Relaxed structures: amorphous Si0.7Sc0.3O1.59N0.18 on GaN

The learned potential PET-MAD made the insulator by melting and quenching. DFT then relaxed each cell, the stacks only partly.

A periodic stack with two interfaces, and hydrogen caps where the channel is cut (Ga120H18N129O77Sc13Si31), relaxed in r2SCAN:
388
Lattice="9.5674 5.5237 0 -9.5674 5.5237 0 0 0 46.0056" pbc="T T T"
Ga 3.18 5.396 0.016
Ga 1.707 2.859 0.085
Ga 6.412 5.484 0.066
Ga -1.559 8.298 0.095
Ga -1.559 2.766 0.237
Ga -6.394 5.521 0.163
N 3.207 7.296 0.537
N -3.155 1.826 0.632
N 0.081 1.871 0.562
N -4.78 4.567 0.63
N -1.568 4.629 0.57
N -3.205 7.307 0.551
N 3.236 1.892 0.686
N 1.53 4.648 0.711
N 4.791 4.568 0.687
N 0.01 7.378 0.687
N -1.577 10.133 0.734
N 1.585 10.1 0.677
Ga -3.199 7.354 2.544
Ga 3.188 7.356 2.541
Ga 0.023 1.831 2.591
Ga 3.204 1.856 2.625
Ga -4.774 4.596 2.575
Ga -1.588 4.631 2.572
Ga 1.58 4.617 2.623
Ga 4.782 4.592 2.608
Ga 0.005 7.368 2.6
Ga 6.369 7.356 2.608
Ga -1.59 10.128 2.622
Ga 1.582 10.114 2.596
N 0 0 3.237
N -4.784 2.762 3.237
N -1.595 2.762 3.237
N 1.595 2.762 3.237
N 4.784 2.762 3.237
N -6.378 5.524 3.237
N -3.189 5.524 3.237
N 0 5.524 3.237
N 3.189 5.524 3.237
N 6.378 5.524 3.237
N -1.595 8.286 3.237
N 1.595 8.286 3.237
Ga 0 0 5.194
Ga -4.784 2.762 5.194
Ga -1.595 2.762 5.194
Ga 1.595 2.762 5.194
Ga 4.784 2.762 5.194
Ga -6.378 5.524 5.194
Ga -3.189 5.524 5.194
Ga 0 5.524 5.194
Ga 3.189 5.524 5.194
Ga 6.378 5.524 5.194
Ga -1.595 8.286 5.194
Ga 1.595 8.286 5.194
N -3.189 1.841 5.835
N 0 1.841 5.835
N 3.189 1.841 5.835
N -7.973 4.603 5.835
N -4.784 4.603 5.835
N -1.595 4.603 5.835
N 1.595 4.603 5.835
N 4.784 4.603 5.835
N 7.973 4.603 5.835
N -3.189 7.365 5.835
N 0 7.365 5.835
N 3.189 7.365 5.835
Ga -3.189 1.841 7.792
Ga 0 1.841 7.792
Ga 3.189 1.841 7.792
Ga -7.973 4.603 7.792
Ga -4.784 4.603 7.792
Ga -1.595 4.603 7.792
Ga 1.595 4.603 7.792
Ga 4.784 4.603 7.792
Ga 7.973 4.603 7.792
Ga -3.189 7.365 7.792
Ga 0 7.365 7.792
Ga 3.189 7.365 7.792
N 0 0 8.432
N -4.784 2.762 8.432
N -1.595 2.762 8.432
N 1.595 2.762 8.432
N 4.784 2.762 8.432
N -6.378 5.524 8.432
N -3.189 5.524 8.432
N 0 5.524 8.432
N 3.189 5.524 8.432
N 6.378 5.524 8.432
N -1.595 8.286 8.432
N 1.595 8.286 8.432
Ga 0 0 10.389
Ga -4.784 2.762 10.389
Ga -1.595 2.762 10.389
Ga 1.595 2.762 10.389
Ga 4.784 2.762 10.389
Ga -6.378 5.524 10.389
Ga -3.189 5.524 10.389
Ga 0 5.524 10.389
Ga 3.189 5.524 10.389
Ga 6.378 5.524 10.389
Ga -1.595 8.286 10.389
Ga 1.595 8.286 10.389
N -3.189 1.841 11.029
N 0 1.841 11.029
N 3.189 1.841 11.029
N -7.973 4.603 11.029
N -4.784 4.603 11.029
N -1.595 4.603 11.029
N 1.595 4.603 11.029
N 4.784 4.603 11.029
N 7.973 4.603 11.029
N -3.189 7.365 11.029
N 0 7.365 11.029
N 3.189 7.365 11.029
H -3.189 1.841 12.049
H 0 1.841 12.049
H 3.189 1.841 12.049
H -7.973 4.603 12.049
H -1.595 4.603 12.049
H 4.784 4.603 12.049
H -3.189 7.365 12.049
H 0 7.365 12.049
H 3.189 7.365 12.049
H -3.189 1.841 16.009
H 0 1.841 16.009
H 3.189 1.841 16.009
H -7.973 4.603 16.009
H -1.595 4.603 16.009
H 4.784 4.603 16.009
H -3.189 7.365 16.009
H 0 7.365 16.009
H 3.189 7.365 16.009
N -3.189 1.841 17.029
N 0 1.841 17.029
N 3.189 1.841 17.029
N -7.973 4.603 17.029
N -4.784 4.603 17.029
N -1.595 4.603 17.029
N 1.595 4.603 17.029
N 4.784 4.603 17.029
N 7.973 4.603 17.029
N -3.189 7.365 17.029
N 0 7.365 17.029
N 3.189 7.365 17.029
Ga 0 0 17.669
Ga -4.784 2.762 17.669
Ga -1.595 2.762 17.669
Ga 1.595 2.762 17.669
Ga 4.784 2.762 17.669
Ga -6.378 5.524 17.669
Ga -3.189 5.524 17.669
Ga 0 5.524 17.669
Ga 3.189 5.524 17.669
Ga 6.378 5.524 17.669
Ga -1.595 8.286 17.669
Ga 1.595 8.286 17.669
N 0 0 19.626
N -4.784 2.762 19.626
N -1.595 2.762 19.626
N 1.595 2.762 19.626
N 4.784 2.762 19.626
N -6.378 5.524 19.626
N -3.189 5.524 19.626
N 0 5.524 19.626
N 3.189 5.524 19.626
N 6.378 5.524 19.626
N -1.595 8.286 19.626
N 1.595 8.286 19.626
Ga -3.189 1.841 20.266
Ga 0 1.841 20.266
Ga 3.189 1.841 20.266
Ga -7.973 4.603 20.266
Ga -4.784 4.603 20.266
Ga -1.595 4.603 20.266
Ga 1.595 4.603 20.266
Ga 4.784 4.603 20.266
Ga 7.973 4.603 20.266
Ga -3.189 7.365 20.266
Ga 0 7.365 20.266
Ga 3.189 7.365 20.266
N -3.189 1.841 22.223
N 0 1.841 22.223
N 3.189 1.841 22.223
N -7.973 4.603 22.223
N -4.784 4.603 22.223
N -1.595 4.603 22.223
N 1.595 4.603 22.223
N 4.784 4.603 22.223
N 7.973 4.603 22.223
N -3.189 7.365 22.223
N 0 7.365 22.223
N 3.189 7.365 22.223
Ga 0 0 22.863
Ga -4.784 2.762 22.863
Ga -1.595 2.762 22.863
Ga 1.595 2.762 22.863
Ga 4.784 2.762 22.863
Ga -6.378 5.524 22.863
Ga -3.189 5.524 22.863
Ga 0 5.524 22.863
Ga 3.189 5.524 22.863
Ga 6.378 5.524 22.863
Ga -1.595 8.286 22.863
Ga 1.595 8.286 22.863
N 0 0 24.82
N -4.784 2.762 24.82
N -1.595 2.762 24.82
N 1.595 2.762 24.82
N 4.784 2.762 24.82
N -6.378 5.524 24.82
N -3.189 5.524 24.82
N 0 5.524 24.82
N 3.189 5.524 24.82
N 6.378 5.524 24.82
N -1.595 8.286 24.82
N 1.595 8.286 24.82
Ga -3.184 1.849 25.418
Ga 0.007 1.834 25.432
Ga -7.975 4.604 25.422
Ga -4.783 4.588 25.437
Ga -1.594 4.619 25.447
Ga 3.192 1.85 25.454
Ga 1.586 4.618 25.483
Ga 4.777 4.598 25.495
Ga 7.954 4.622 25.503
Ga -3.185 7.351 25.512
Ga -0.005 7.372 25.473
Ga 3.196 7.356 25.518
N -3.123 1.908 27.318
N -4.81 4.536 27.34
N 1.581 10.131 27.329
N 0.036 1.82 27.353
N 3.198 1.871 27.392
N 1.539 4.649 27.438
N -1.58 4.652 27.374
N -0.017 7.43 27.423
N 4.744 4.572 27.493
N 7.864 4.693 27.48
N -3.173 7.301 27.513
N 3.197 7.318 27.545
Ga -1.512 2.792 27.904
Ga -6.366 5.529 27.921
Ga 1.579 2.767 28.005
Ga 9.551 5.527 28.017
Ga 1.589 8.323 27.984
Ga -3.223 5.386 28.079
Ga -0.054 5.597 28.101
Ga 6.212 5.688 28.103
Ga -4.773 8.235 28.109
Ga -1.612 8.349 28.106
Ga -4.669 2.709 28.152
Ga 3.142 5.424 28.188
N 5.161 6.806 29.639
O -1.322 2.986 29.694
O 1.469 2.941 29.781
N -3.617 4.459 29.796
O -9.141 5.402 29.788
N -6.346 5.389 29.787
O -0.344 6.027 29.893
O -4.716 8.16 29.937
O 1.843 8.584 29.889
O -1.363 8.727 29.857
O 2.763 5.176 30.196
Si -7.806 4.708 30.306
Si -2.393 3.607 30.674
Si -4.991 4.959 30.684
Sc 3.169 7.194 30.731
Si 1.9 3.867 30.983
O 6.726 5.077 31.052
Si 5.952 6.497 31.12
Si -1.907 9.251 31.241
Si -0.433 5.682 31.446
Si -4.37 7.814 31.445
O -5.467 3.656 31.584
O -1.812 4.772 31.715
N -2.765 2.308 31.771
O -4.611 6.192 31.765
O -2.786 7.989 31.843
O 0.845 4.786 31.86
O -7.817 4.817 31.954
O 2.177 2.824 32.206
O 4.685 6.41 32.206
O -0.774 9.631 32.317
O 4.526 3.359 32.435
O 2.343 7.187 32.613
O -0.563 6.628 32.761
Si 0.471 10.315 33.028
Si -2.62 2.726 33.406
Sc -6.233 4.181 33.358
Si 3.623 6.647 33.415
Sc -2.519 5.93 33.558
O 0.293 0.7 33.661
Sc 1.625 2.152 33.908
O -1.092 2.99 33.853
N -3.666 4.018 33.939
Si 4.429 3.981 33.925
O 3.263 5.191 33.983
O 1.338 9.332 34.049
O 5.815 4.566 34.326
Sc 0.783 5.924 34.314
O -6.328 5.953 34.328
O 3.916 7.87 34.485
O -3.777 6.881 34.647
O 6.395 7.201 34.641
O 3.644 2.851 34.842
O -1.148 5.327 34.948
Si -4.199 2.92 35.151
Si -5.27 6.878 35.165
O -0.905 9.379 35.225
N 0.906 3.73 35.287
Si -0.789 3.76 35.285
Si 0.6 8.925 35.506
Sc 7.216 5.16 35.621
N 0.99 7.325 35.785
O -1.545 3.165 36.575
O -4.395 3.382 36.641
O 1.28 10.014 36.561
Si 1.642 4.065 36.826
O -5.436 6.633 36.761
N 2.561 5.381 36.893
O -0.94 0.548 36.983
O 6.255 4.483 37.086
Si 1.839 6.819 37.224
O 2.079 2.553 37.376
Si 0.07 10.471 37.62
O 2.775 7.974 37.801
Si 3.525 2.063 37.989
O 0.353 4.164 37.965
Sc -2.888 3.743 38.063
Sc -6.182 4.228 38.216
Sc -0.211 2.116 38.266
O -0.461 9.168 38.326
O 4.309 3.392 38.425
Si 5.955 3.63 38.386
O -3.099 7.63 38.435
O -8.738 5.991 38.605
O 0.67 6.661 38.573
O -1.79 5.339 38.887
O -4.359 4.509 39.039
Si -0.174 5.334 38.998
O -6.098 6.509 39.185
O -1.948 2.571 39.48
O 6.482 4.479 39.678
Sc -3.591 6.28 39.681
O 2.213 9.659 39.782
Sc 0.617 8.465 39.927
O 0.908 2.385 40.147
Sc -7.765 6.02 40.377
O 0.224 4.885 40.498
O -0.516 10.258 40.812
Si 7.434 4.906 40.885
Si -2.219 2.421 41.125
Si 0.459 3.47 41.256
O -3.911 7.403 41.256
O 7.013 6.397 41.352
O -3.348 3.365 41.791
N 0.422 7.718 41.826
O -0.888 2.88 41.922
O 4.018 4.002 42.111
O -7.902 5.158 42.238
O -6.283 7.035 42.176
Si -4.977 8.002 42.246
O -2.433 9.466 42.167
O 1.465 3.684 42.482
O -5.345 4.629 42.585
Sc 0.014 9.562 42.833
O 2.516 6.119 42.905
Si 2.74 4.529 42.992
Si -6.553 5.606 42.954
Si -4.041 3.879 43.184
Si 1.08 6.958 43.157
Si -2.908 9.217 43.666
O -4.225 8.131 43.797
O -4.491 2.655 44.139
O -3.164 4.926 44.079
O 0.264 5.891 44.13
O 9.278 5.436 44.194
O 1.411 8.291 44.151
O 6.162 5.045 44.34
O -1.628 8.456 44.284
O -6.646 5.993 44.474
O 2.946 4.092 44.584
Ga -3.207 5.449 45.835
Ga 4.793 2.769 45.935
Ga 0.022 5.606 45.9
Ga 4.8 8.253 45.92
Ga 0.005 11.012 45.921
Ga 1.587 8.282 45.97

A periodic stack with two interfaces, and hydrogen caps where the channel is cut (Ga120H18N129O77Sc13Si31), relaxed in r2SCAN:
388
Lattice="9.5674 5.5237 0 -9.5674 5.5237 0 0 0 46.3226" pbc="T T T"
Ga -1.649 2.812 0.029
Ga -6.439 5.538 0.049
Ga -0.073 5.547 0.002
Ga 1.571 2.731 0.065
Ga -3.243 5.548 0.082
Ga 3.062 5.47 0.132
Ga 9.453 5.582 0.062
Ga -1.628 8.305 0.182
N 3.092 7.42 0.432
N 7.834 4.637 0.588
N -3.235 7.403 0.628
N 6.313 7.4 0.579
N 1.476 10.145 0.616
N 3.161 1.836 0.693
N -0.083 1.876 0.667
N -4.839 4.601 0.652
N -1.627 4.622 0.696
N 1.468 4.574 0.693
N 4.703 4.596 0.708
N -0.05 7.382 0.693
Ga -3.204 1.849 2.546
Ga 3.179 7.393 2.497
Ga -0.011 1.852 2.608
Ga -4.791 4.592 2.578
Ga -1.59 4.604 2.61
Ga 1.574 4.596 2.617
Ga 4.781 4.596 2.607
Ga 7.947 4.616 2.591
Ga -6.375 7.364 2.605
Ga -3.205 7.368 2.599
Ga 0.009 7.364 2.615
Ga 1.582 10.12 2.566
N 0 0 3.237
N -4.784 2.762 3.237
N -1.595 2.762 3.237
N 1.595 2.762 3.237
N 4.784 2.762 3.237
N -6.378 5.524 3.237
N -3.189 5.524 3.237
N 0 5.524 3.237
N 3.189 5.524 3.237
N 6.378 5.524 3.237
N -1.595 8.286 3.237
N 1.595 8.286 3.237
Ga 0 0 5.194
Ga -4.784 2.762 5.194
Ga -1.595 2.762 5.194
Ga 1.595 2.762 5.194
Ga 4.784 2.762 5.194
Ga -6.378 5.524 5.194
Ga -3.189 5.524 5.194
Ga 0 5.524 5.194
Ga 3.189 5.524 5.194
Ga 6.378 5.524 5.194
Ga -1.595 8.286 5.194
Ga 1.595 8.286 5.194
N -3.189 1.841 5.835
N 0 1.841 5.835
N 3.189 1.841 5.835
N -7.973 4.603 5.835
N -4.784 4.603 5.835
N -1.595 4.603 5.835
N 1.595 4.603 5.835
N 4.784 4.603 5.835
N 7.973 4.603 5.835
N -3.189 7.365 5.835
N 0 7.365 5.835
N 3.189 7.365 5.835
Ga -3.189 1.841 7.792
Ga 0 1.841 7.792
Ga 3.189 1.841 7.792
Ga -7.973 4.603 7.792
Ga -4.784 4.603 7.792
Ga -1.595 4.603 7.792
Ga 1.595 4.603 7.792
Ga 4.784 4.603 7.792
Ga 7.973 4.603 7.792
Ga -3.189 7.365 7.792
Ga 0 7.365 7.792
Ga 3.189 7.365 7.792
N 0 0 8.432
N -4.784 2.762 8.432
N -1.595 2.762 8.432
N 1.595 2.762 8.432
N 4.784 2.762 8.432
N -6.378 5.524 8.432
N -3.189 5.524 8.432
N 0 5.524 8.432
N 3.189 5.524 8.432
N 6.378 5.524 8.432
N -1.595 8.286 8.432
N 1.595 8.286 8.432
Ga 0 0 10.389
Ga -4.784 2.762 10.389
Ga -1.595 2.762 10.389
Ga 1.595 2.762 10.389
Ga 4.784 2.762 10.389
Ga -6.378 5.524 10.389
Ga -3.189 5.524 10.389
Ga 0 5.524 10.389
Ga 3.189 5.524 10.389
Ga 6.378 5.524 10.389
Ga -1.595 8.286 10.389
Ga 1.595 8.286 10.389
N -3.189 1.841 11.029
N 0 1.841 11.029
N 3.189 1.841 11.029
N -7.973 4.603 11.029
N -4.784 4.603 11.029
N -1.595 4.603 11.029
N 1.595 4.603 11.029
N 4.784 4.603 11.029
N 7.973 4.603 11.029
N -3.189 7.365 11.029
N 0 7.365 11.029
N 3.189 7.365 11.029
H -3.189 1.841 12.049
H 0 1.841 12.049
H 3.189 1.841 12.049
H -7.973 4.603 12.049
H -1.595 4.603 12.049
H 4.784 4.603 12.049
H -3.189 7.365 12.049
H 0 7.365 12.049
H 3.189 7.365 12.049
H -3.189 1.841 16.009
H 0 1.841 16.009
H 3.189 1.841 16.009
H -7.973 4.603 16.009
H -1.595 4.603 16.009
H 4.784 4.603 16.009
H -3.189 7.365 16.009
H 0 7.365 16.009
H 3.189 7.365 16.009
N -3.189 1.841 17.029
N 0 1.841 17.029
N 3.189 1.841 17.029
N -7.973 4.603 17.029
N -4.784 4.603 17.029
N -1.595 4.603 17.029
N 1.595 4.603 17.029
N 4.784 4.603 17.029
N 7.973 4.603 17.029
N -3.189 7.365 17.029
N 0 7.365 17.029
N 3.189 7.365 17.029
Ga 0 0 17.669
Ga -4.784 2.762 17.669
Ga -1.595 2.762 17.669
Ga 1.595 2.762 17.669
Ga 4.784 2.762 17.669
Ga -6.378 5.524 17.669
Ga -3.189 5.524 17.669
Ga 0 5.524 17.669
Ga 3.189 5.524 17.669
Ga 6.378 5.524 17.669
Ga -1.595 8.286 17.669
Ga 1.595 8.286 17.669
N 0 0 19.626
N -4.784 2.762 19.626
N -1.595 2.762 19.626
N 1.595 2.762 19.626
N 4.784 2.762 19.626
N -6.378 5.524 19.626
N -3.189 5.524 19.626
N 0 5.524 19.626
N 3.189 5.524 19.626
N 6.378 5.524 19.626
N -1.595 8.286 19.626
N 1.595 8.286 19.626
Ga -3.189 1.841 20.266
Ga 0 1.841 20.266
Ga 3.189 1.841 20.266
Ga -7.973 4.603 20.266
Ga -4.784 4.603 20.266
Ga -1.595 4.603 20.266
Ga 1.595 4.603 20.266
Ga 4.784 4.603 20.266
Ga 7.973 4.603 20.266
Ga -3.189 7.365 20.266
Ga 0 7.365 20.266
Ga 3.189 7.365 20.266
N -3.189 1.841 22.223
N 0 1.841 22.223
N 3.189 1.841 22.223
N -7.973 4.603 22.223
N -4.784 4.603 22.223
N -1.595 4.603 22.223
N 1.595 4.603 22.223
N 4.784 4.603 22.223
N 7.973 4.603 22.223
N -3.189 7.365 22.223
N 0 7.365 22.223
N 3.189 7.365 22.223
Ga 0 0 22.863
Ga -4.784 2.762 22.863
Ga -1.595 2.762 22.863
Ga 1.595 2.762 22.863
Ga 4.784 2.762 22.863
Ga -6.378 5.524 22.863
Ga -3.189 5.524 22.863
Ga 0 5.524 22.863
Ga 3.189 5.524 22.863
Ga 6.378 5.524 22.863
Ga -1.595 8.286 22.863
Ga 1.595 8.286 22.863
N 0 0 24.82
N -4.784 2.762 24.82
N -1.595 2.762 24.82
N 1.595 2.762 24.82
N 4.784 2.762 24.82
N -6.378 5.524 24.82
N -3.189 5.524 24.82
N 0 5.524 24.82
N 3.189 5.524 24.82
N 6.378 5.524 24.82
N -1.595 8.286 24.82
N 1.595 8.286 24.82
Ga -3.174 1.832 25.433
Ga -7.964 4.621 25.441
Ga 1.6 4.6 25.441
Ga -0.014 7.356 25.434
Ga 3.205 7.352 25.429
Ga 0.004 1.856 25.46
Ga -4.765 4.616 25.481
Ga -1.583 4.593 25.484
Ga 4.795 4.595 25.459
Ga 7.972 4.604 25.462
Ga -6.369 7.368 25.516
Ga -3.191 7.355 25.503
N 1.666 4.6 27.347
N 6.43 7.329 27.338
N 0.056 1.874 27.404
N -7.91 4.606 27.418
N -4.684 4.62 27.431
N -1.485 4.553 27.443
N 4.837 4.578 27.387
N 3.225 7.347 27.425
N 0.024 7.351 27.399
N -1.546 10.122 27.392
N -3.147 7.316 27.472
N -6.331 7.351 27.521
Ga 1.621 8.276 27.776
Ga 0.05 0.029 27.999
Ga -4.718 2.768 27.963
Ga 3.254 5.482 28.013
Ga -1.576 2.702 28.055
Ga 1.639 2.799 28.059
Ga -3.048 5.465 28.144
Ga 0.1 5.515 28.078
Ga 6.415 5.495 28.051
Ga -4.716 8.292 28.147
Ga -1.559 8.283 28.06
Ga -6.29 5.489 28.15
O 5.077 8.088 29.723
O -0.003 0.259 29.792
O 0.701 5.729 29.792
O -1.828 2.39 29.945
O 1.46 3.16 29.914
O -6.242 5.066 29.886
O 3.268 5.134 29.856
O -2.398 5.483 29.91
O -1.513 8.412 29.87
O 5.112 3.002 29.963
N 6.374 5.587 29.969
Si 6.264 7.248 30.392
Si 1.76 4.74 30.517
Sc -1.373 10.171 30.763
Sc 0.079 1.961 31.078
Sc 4.908 4.547 31.085
Sc -2.936 7.334 31.118
Si -1.78 4.922 31.377
Si -5.77 5.287 31.419
O -0.472 3.973 31.621
O -4.557 6.316 31.583
O 5.796 7.189 31.971
O -5.482 3.833 32.141
O -2.915 4.029 32.058
O 2.068 4.879 32.082
O -1.562 6.314 32.13
O -2.783 9.256 32.128
O 9.048 5.796 32.243
O -7.093 5.851 32.19
Si -4.108 3.16 32.638
O 1.186 2.449 32.689
Si 2.06 1.293 33.406
Sc 0.59 4.286 33.433
O 0.219 9.047 33.67
Si -0.247 10.588 33.694
Si -2.755 9.28 33.819
O 5.178 3.897 33.958
O -6.198 7.465 34.117
O -3.966 3.05 34.216
O 7.756 5.02 34.276
N -8.592 6.001 34.467
O -2.211 7.963 34.518
Si 4.151 3.109 34.958
O -0.142 5.672 34.992
O 4.436 6.35 34.971
Sc -0.341 7.72 35.034
N 0.201 3.19 35.263
N 2.892 4.218 35.446
Si 5.381 7.594 35.482
Si 3.252 5.862 35.966
O 2.229 7.205 35.975
O -7.106 4.479 36.069
Si -8.072 5.783 36.082
O 6.716 6.986 36.071
Si 1.641 3.232 36.186
O -4.582 8.009 36.177
Si -0.341 4.637 36.309
O 2.154 1.715 36.549
Sc -1.074 1.832 36.633
O 4.498 8.44 36.562
Si 2.9 8.574 36.756
O -1.615 3.774 36.946
O -9.361 5.548 37.03
O -0.277 8.383 37.025
O 1.036 4.238 37.319
O -0.721 5.832 37.538
O 3.771 5.853 37.494
Si -4.024 8.2 37.717
O 5.821 4.286 37.839
O -2.572 7.528 37.944
Si -0.977 7.326 38.072
O 2.388 8.693 38.261
Si 4.968 5.462 38.499
Sc 0.691 9.541 38.561
O -0.549 2.132 38.677
O -5.083 7.631 38.738
O 5.912 6.725 38.911
Sc -1.136 4.21 38.958
O -7.906 6.041 39.402
N -0.176 7.589 39.575
Si 0.216 1.163 39.725
O 4.312 5.073 39.909
O 8.962 5.24 39.894
O -2.894 3.345 40.006
N 0.392 4.765 40.235
O -2.194 5.749 40.239
Sc -6.103 6.795 40.169
Si 6.112 7.367 40.395
O -4.769 5.305 40.53
Si 0.717 6.411 40.542
O -2.682 9.231 40.551
O 2.607 3.044 40.743
O 2.321 6.57 40.712
Si -3.333 4.764 40.823
Si 7.767 4.934 41.013
O 0.186 2.075 41.102
Si 1.133 3.533 41.099
Si 3.758 5.981 41.102
O 7.193 6.44 41.21
Sc -1.819 7.554 41.226
N 4.762 7.371 41.433
O 0.181 6.937 42.031
O -2.895 4.25 42.305
O -6.234 3.925 42.368
O 3.931 4.938 42.39
O -6.256 6.644 42.361
O -1.095 9.912 42.37
O 1.072 3.713 42.706
O -8.378 5.317 42.78
Si 4.242 8.228 42.899
Si -6.751 5.29 43.072
O -1.886 7.405 43.191
Sc 3.107 2.968 43.317
Sc 0.044 2.141 43.442
Si -0.35 7.131 43.611
O 3.302 7.081 43.598
Si -0.01 10.061 43.571
Si -2.928 3.994 43.902
Si 4.056 5.652 43.877
N -4.311 3.079 44.215
O -1.58 3.068 44.402
N 0.294 8.588 44.398
O 4.58 2.665 44.475
O 5.526 5.705 44.508
O 0.016 5.881 44.537
O 1.576 2.217 44.621
O -6.499 5.134 44.627
O -2.944 5.391 44.648
O 9.052 5.751 44.553
O 2.978 4.821 44.723
Ga -4.816 2.832 46.076
Ga 1.393 8.36 46.096
Ga 4.711 2.779 46.249
Ga 6.185 5.566 46.247
